Relaxed surfaces of IrCuGa2 (Cmme)

Miller indices refer to the conventional cell with roughly a = 5.1 Å, b = 8.2 Å, c = 5.2 Å. A slab's termination, or an adsorbate's site, needn't be the most stable one. Unless it was free, the lattice is the bulk crystal's, which may come from another functional.

A (110) slab (6 Cu, 12 Ga and 6 Ir atoms), relaxed in r2SCAN:
24
Lattice="4.7999 0 0 0 5.2482 0 0 0 25.094" pbc="T T F"
Ga 0.73 2.814 6.896
Ga 3.168 0.955 7.091
Cu 0.755 0.055 7.213
Ir 3.176 3.647 7.344
Ga 1.983 2.588 9.248
Cu 2.087 0.021 9.336
Ir 4.425 1.661 9.364
Ga 4.497 4.369 9.359
Ga 0.969 0.891 11.452
Ga 3.354 2.637 11.45
Ir 0.971 3.599 11.507
Cu 3.368 5.244 11.487
Cu 4.692 0.004 13.607
Ir 2.288 1.649 13.587
Ga 4.706 2.611 13.644
Ga 2.29 4.358 13.642
Ga 3.562 0.879 15.736
Ir 3.634 3.587 15.73
Ga 1.277 2.661 15.846
Cu 1.173 5.227 15.758
Ir 0.084 1.601 17.75
Cu 2.505 5.193 17.881
Ga 0.092 4.293 18.003
Ga 2.53 2.435 18.198

A (111) slab (8 Cu, 16 Ga and 8 Ir atoms), relaxed in r2SCAN:
32
Lattice="4.7999 0 0 2.1134 6.7909 0 0 0 27.1141" pbc="T T F"
Ga 0.625 1.309 7.367
Ga 6.186 5.668 7.712
Cu 3.01 1.865 7.831
Ir 3.908 6.202 8.441
Ir 5.264 3.288 8.832
Ga 2.858 4.024 9.024
Cu 4.205 0.675 9.581
Ga 1.765 1.361 10.023
Ga 5.267 5.379 10.495
Ga 4.107 2.807 11.044
Cu 2.861 5.999 11.047
Ir 1.746 3.451 11.691
Ir 3.07 0.587 12.14
Ga 0.663 1.33 12.686
Cu 4.148 4.746 12.744
Ga 1.741 5.425 13.283
Ga 3.059 2.687 13.831
Cu 5.452 3.366 14.37
Ga 4.137 6.782 14.428
Ir 4.417 0.734 14.974
Ir 3.054 4.661 15.423
Cu 1.938 2.113 16.068
Ga 5.493 5.305 16.07
Ga 4.333 2.733 16.619
Ga 3.034 6.751 17.091
Cu 3.281 0.646 17.533
Ga 1.942 4.088 18.09
Ir 4.335 4.824 18.282
Ir 0.892 1.91 18.673
Cu 6.59 6.246 19.283
Ga 3.414 2.443 19.402
Ga 2.062 0.012 19.747

A (221) slab (12 Cu, 24 Ga and 12 Ir atoms), relaxed in r2SCAN:
48
Lattice="4.7999 0 0 2.1134 11.3466 0 0 0 26.28" pbc="T T F"
Ga 6.18 9.727 7.225
Ir 3.878 10.387 7.828
Ga 5.469 5.349 8.017
Cu 4.214 0.542 8.312
Cu 3.036 5.958 8.287
Ga 1.816 1.402 8.384
Ga 2.848 8.366 8.795
Ir 5.246 7.635 8.852
Ga 4.13 3.004 8.96
Ir 1.798 3.701 9.522
Ga 5.261 10.108 9.902
Cu 2.852 10.931 10.234
Cu 4.182 5.249 10.271
Ga 1.744 6.104 10.521
Ir 3.084 1.136 10.84
Ga 0.662 2.008 11.071
Ga 4.087 7.762 11.098
Ir 1.732 8.582 11.534
Ga 3.113 3.594 11.808
Cu 5.504 4.414 12.158
Cu 4.135 10.119 12.181
Ga 6.547 10.948 12.483
Ir 3.054 5.966 12.755
Ga 5.462 6.86 13.12
Ga 2.025 1.213 13.16
Ir 4.433 2.107 13.525
Ga 3.053 8.471 13.797
Cu 1.983 3.659 14.122
Cu 5.464 9.301 14.099
Ga 4.373 4.479 14.472
Ir 3.068 10.838 14.746
Ga 3.4 0.311 15.182
Ga 2.025 6.065 15.209
Ir 4.403 6.936 15.44
Ga 0.943 1.969 15.759
Cu 3.304 2.824 16.009
Cu 1.948 8.489 16.046
Ga 4.339 9.312 16.378
Ir 0.888 4.372 16.758
Ga 3.356 5.069 17.32
Ir 2.24 0.438 17.428
Ga 6.752 11.053 17.485
Ga 5.671 6.671 17.896
Cu 4.451 2.115 17.993
Cu 3.272 7.531 17.968
Ga 2.018 2.724 18.263
Ir 5.722 9.032 18.452
Ga 3.42 9.693 19.055

A (100) slab (10 Cu, 20 Ga and 10 Ir atoms), relaxed in r2SCAN:
40
Lattice="5.2482 0 0 0 8.1465 0 0 0 27.0161" pbc="T T F"
Ga 2.624 0 7.239
Cu 0 0 7.431
Ga 0.937 2.102 8.395
Ga 4.312 6.044 8.395
Ir 3.649 1.908 8.586
Ir 1.599 6.238 8.586
Ga 2.624 4.073 9.264
Cu 0 4.073 9.609
Ga 2.624 0 9.776
Cu 0 0 9.86
Ir 1.652 2.028 11.024
Ga 4.369 2.094 10.998
Ga 0.879 6.052 10.998
Ir 3.596 6.119 11.024
Ga 2.624 4.073 12.143
Cu 0 4.073 12.238
Cu 0 0 12.285
Ga 2.624 0 12.261
Ga 0.897 2.062 13.508
Ir 3.602 2.056 13.508
Ir 1.646 6.091 13.508
Ga 4.351 6.085 13.508
Cu 0 0 14.731
Ga 2.624 0 14.755
Cu 0 4.073 14.778
Ga 2.624 4.073 14.873
Ir 1.652 2.028 15.992
Ga 4.369 2.094 16.018
Ga 0.879 6.052 16.018
Ir 3.596 6.119 15.992
Cu 0 0 17.157
Ga 2.624 0 17.24
Cu 0 4.073 17.407
Ga 2.624 4.073 17.752
Ir 3.649 1.908 18.43
Ir 1.599 6.238 18.43
Ga 0.937 2.102 18.621
Ga 4.312 6.044 18.621
Cu 0 0 19.585
Ga 2.624 0 19.777
